Relaxed structures: In0.5Ga0.5As/MgS0.75Te0.25 on In0.4375Al0.5625As(110)

Each layer is strained to the substrate's lattice, and an alloy is one quasirandom cell.

Bulk In0.5Ga0.5As, strained in its (110) plane (16 As, 8 Ga and 8 In atoms), relaxed in r2SCAN+rVV10:
32
Lattice="8.2731 0 0 0 11.7 0 0 0 8.3129" pbc="T T T"
As 6.203 4.264 0.93
As 2.173 10.235 0.933
As 2.064 4.385 1.044
In 4.174 5.9 1.004
In 8.231 5.904 0.998
As 6.103 10.128 1.042
Ga 4.175 11.633 1.002
In 8.239 11.654 1.004
As 4.139 1.233 3.113
As 8.165 7.425 3.114
As 0.004 1.347 3.227
In 2.111 2.875 3.16
In 6.168 2.871 3.153
As 4.243 7.309 3.223
In 2.103 8.829 3.151
Ga 6.166 8.818 3.154
As 2.177 4.507 5.197
Ga 4.177 5.908 5.235
In 8.237 5.91 5.232
As 6.202 10.236 5.199
Ga 4.168 11.647 5.226
Ga 8.235 11.66 5.233
As 6.099 4.385 5.303
As 2.065 10.344 5.3
As 8.168 1.463 7.165
In 2.104 2.881 7.237
Ga 6.163 2.869 7.234
As 4.14 7.422 7.171
Ga 2.106 8.843 7.236
Ga 6.173 8.83 7.242
As 4.238 1.348 7.271
As 0.004 7.537 7.272

Bulk MgS0.75Te0.25, strained in its (110) plane (16 Mg, 12 S and 4 Te atoms), relaxed in r2SCAN+rVV10:
32
Lattice="8.2731 0 0 0 11.7 0 0 0 8.2649" pbc="T T T"
Mg 0.032 0.015 1.045
S 2.045 4.33 1.129
S 6.223 4.325 1.132
S 2.037 10.292 1.122
S 6.25 10.302 1.134
Mg 4.135 5.708 1.208
Mg 4.129 11.557 1.206
Mg 8.272 5.717 1.26
Mg 6.202 2.66 2.939
S 0.035 1.409 3.063
S 4.098 1.397 3.083
Mg 2.067 2.819 3.097
S 0.024 7.377 3.07
S 4.112 7.375 3.057
Mg 2.054 8.783 3.066
Mg 6.222 8.754 3.098
Mg 0.17 5.892 4.987
Mg 3.962 5.875 4.993
Mg 4.134 11.57 4.989
Mg 0 0.038 5.116
S 2.047 4.329 5.076
Te 6.217 4.336 5.083
S 2.025 10.287 5.06
S 6.243 10.293 5.065
S 0.041 1.412 7.242
Te 4.093 1.418 7.245
Mg 1.898 3.082 7.234
Mg 2.065 9.121 7.235
Mg 6.207 9.111 7.233
Te 0.009 7.342 7.294
Te 4.125 7.359 7.273
Mg 6.376 2.915 7.404

A superlattice of the two layers (32 As, 16 Ga, 16 In, 32 Mg, 24 S and 8 Te atoms), relaxed in r2SCAN:
128
Lattice="8.2731 0 0 0 11.7 0 0 0 33.1556" pbc="T T T"
As 2.033 4.338 0.946
As 6.228 4.3 1.048
As 2.161 10.309 1.052
As 6.107 10.254 1.142
In 8.272 0.027 1.195
In 4.143 5.822 1.21
In 8.254 5.887 1.229
Ga 4.136 11.655 1.335
In 2.098 3.02 3.192
As 8.161 7.53 3.228
Ga 6.171 8.94 3.229
As 4.131 1.393 3.304
In 6.166 3.019 3.303
As 4.238 7.413 3.305
In 2.09 8.926 3.259
As 8.27 1.5 3.352
Ga 8.233 0.059 5.334
As 2.177 4.625 5.267
Ga 4.17 6.041 5.346
As 6.194 10.332 5.304
Ga 4.16 0.053 5.364
In 8.236 6.02 5.354
As 2.062 10.439 5.415
As 6.089 4.515 5.452
As 8.165 1.572 7.268
In 2.098 3 7.319
As 4.133 7.54 7.292
As 4.231 1.464 7.39
Ga 6.159 2.982 7.364
As 0 7.647 7.391
Ga 6.172 8.944 7.36
Ga 2.097 8.956 7.364
Ga 4.168 0.049 9.42
In 8.241 0.076 9.432
As 6.201 4.374 9.373
In 4.168 6.009 9.434
In 8.231 6.013 9.428
As 2.169 10.35 9.373
As 2.061 4.487 9.464
As 6.102 10.251 9.467
As 4.133 1.342 11.517
As 8.166 7.549 11.533
In 2.111 2.994 11.601
In 6.169 2.974 11.587
Ga 6.164 8.939 11.579
In 2.102 8.951 11.597
As 0.008 1.454 11.665
As 4.24 7.425 11.65
Ga 4.168 0.078 13.628
As 2.175 4.641 13.645
As 6.204 10.345 13.637
Ga 8.236 0.093 13.692
As 6.112 4.528 13.707
Ga 4.18 6.056 13.688
In 8.244 6.058 13.66
As 2.065 10.45 13.767
As 4.249 1.471 15.638
In 2.082 2.93 15.611
Ga 6.186 2.956 15.569
Ga 2.078 8.837 15.624
Ga 6.202 8.831 15.606
As 8.157 1.505 15.694
As 4.142 7.452 15.699
As 0.003 7.518 15.808
S 6.199 4.285 17.572
S 2.08 10.145 17.639
Mg 4.147 11.508 17.611
Mg 8.264 5.735 17.706
Mg 4.144 5.753 17.687
S 6.199 10.108 17.662
Mg 8.269 11.508 17.672
S 2.073 4.357 17.789
Mg 6.215 2.571 19.369
S 4.105 1.305 19.544
S 0.041 1.298 19.626
S 0.028 7.282 19.628
S 4.113 7.282 19.635
Mg 2.06 8.672 19.631
Mg 2.069 2.73 19.655
Mg 6.218 8.619 19.677
Mg 3.961 5.736 21.522
Mg 0.173 5.777 21.517
Mg 4.143 11.501 21.464
S 2.043 4.209 21.642
Te 6.225 4.207 21.553
S 2.034 10.219 21.576
S 6.246 10.216 21.586
Mg 0.001 11.657 21.678
Mg 2.079 9.038 23.734
Mg 6.202 9.023 23.742
S 0.042 1.3 23.794
Te 4.105 1.29 23.766
Mg 1.908 2.94 23.771
Te 0.014 7.266 23.795
Te 4.13 7.259 23.78
Mg 6.377 2.798 23.894
Mg 0.023 11.588 25.845
S 2.044 4.239 25.885
S 6.23 4.23 25.878
S 2.037 10.183 25.893
S 6.242 10.187 25.915
Mg 0 5.632 26.007
Mg 4.137 5.598 25.97
Mg 4.125 11.445 26.012
Mg 6.207 2.585 27.696
S 0.029 1.317 27.829
Mg 2.057 2.721 27.826
S 4.113 7.246 27.831
S 0.024 7.254 27.848
Mg 2.053 8.654 27.815
S 4.103 1.322 27.869
Mg 6.223 8.623 27.859
Mg 3.961 5.72 29.744
S 2.042 10.221 29.748
S 2.043 4.203 29.805
Mg 0.169 5.769 29.765
S 6.233 10.217 29.778
Mg 4.139 11.501 29.777
Te 6.223 4.207 29.874
Mg 0 11.627 29.866
Mg 1.907 2.919 31.93
Mg 2.099 9.122 31.933
S 0.059 1.268 31.994
Te 4.122 7.313 31.957
Te 0.009 7.382 31.978
Mg 6.168 9.1 31.965
Te 4.117 1.261 32.144
Mg 6.407 2.745 32.176
